Relaxed point defects in La3Ga5O12 (Ia-3d)

Each is one defect in a periodic cell, named by the atoms that it adds and removes. Nearby atoms may have rearranged, and its site needn't be the most stable one. Unless it was free, the lattice is the bulk crystal's, which may come from another functional.

One interstitial Zn atom (Ga20La12O48Zn, charge +1, atomic moments summing to 0.8 μB), loosely relaxed in r2SCAN:
81
Lattice="6.3306 6.3306 -6.3306 6.3306 6.3306 6.3306 6.3306 -6.3306 -6.3306" pbc="T T T"
O 12.099 0.628 -10.646
Zn 10.728 2.032 -9.954
Ga 11.138 -0.475 -9.382
O 14.051 2.514 -9.142
O 10.01 0.806 -8.628
Ga 12.799 3.167 -7.923
O 8.706 3.659 -7.499
O 8.194 -0.391 -6.936
O 12.092 1.871 -6.781
O 6.956 -4.433 -6.7
O 13.34 4.471 -6.708
Ga 9.566 -1.535 -6.396
La 9.511 1.586 -6.325
La 15.804 4.729 -6.323
Ga 12.675 6.327 -6.315
Ga 9.463 4.812 -6.241
O 6.974 1.886 -5.955
O 10.839 -0.365 -5.723
O 14.569 6.771 -5.697
O 8.171 6.023 -5.645
O 8.975 -2.724 -5.076
O 15.159 2.707 -5.035
O 10.146 3.576 -5.042
La 6.614 -2.913 -4.846
La 12.647 3.165 -4.758
Ga 6.358 3.161 -4.742
O 6.75 -0.544 -4.477
O 13.029 0.689 -4.469
O 12.291 5.695 -4.467
O 16.184 4.878 -3.879
O 9.111 1.301 -3.832
O 9.935 7.643 -3.828
O 5.072 2.497 -3.558
O 7.653 3.82 -3.596
O 13.811 8.873 -3.504
La 4.775 0.029 -3.172
Ga 7.935 0.033 -3.156
La 11.072 -0.005 -3.191
Ga 9.502 3.184 -3.203
Ga 11.098 6.344 -3.185
La 7.93 6.375 -3.165
Ga 9.537 9.492 -3.162
La 14.25 6.281 -3.133
O 5.256 -2.541 -2.859
O 11.347 2.526 -2.77
O 13.941 3.777 -2.772
O 9.901 5.058 -2.553
O 9.078 -1.298 -2.541
O 2.792 1.327 -2.491
O 6.734 0.608 -1.855
O 12.276 6.997 -1.891
O 6.092 5.517 -1.824
La 6.407 3.1 -1.577
Ga 12.63 3.165 -1.594
La 12.523 9.497 -1.528
O 8.843 2.757 -1.379
O 3.847 3.607 -1.346
O 10.115 9.089 -1.274
O 10.805 0.312 -0.706
O 4.45 -0.411 -0.636
O 8.219 6.699 -0.642
O 12.063 4.538 -0.461
Ga 9.53 1.543 -0.159
La 9.554 4.73 -0.075
Ga 12.642 0.031 0.002
La 3.209 1.607 -0.023
Ga 6.377 6.315 0.013
Ga 12.662 6.391 -0.036
Ga 9.489 7.883 0.015
O 5.679 1.858 0.396
O 7.004 4.433 0.438
O 12.035 10.823 0.444
O 10.807 6.719 0.635
O 10.399 2.742 0.943
Ga 6.254 3.18 1.575
O 9.031 5.201 2.489
O 5.002 3.84 2.78
Ga 9.476 9.44 3.145
Ga 7.859 6.479 3.188
Ga 9.032 3.553 3.318
O 6.736 5.729 4.459
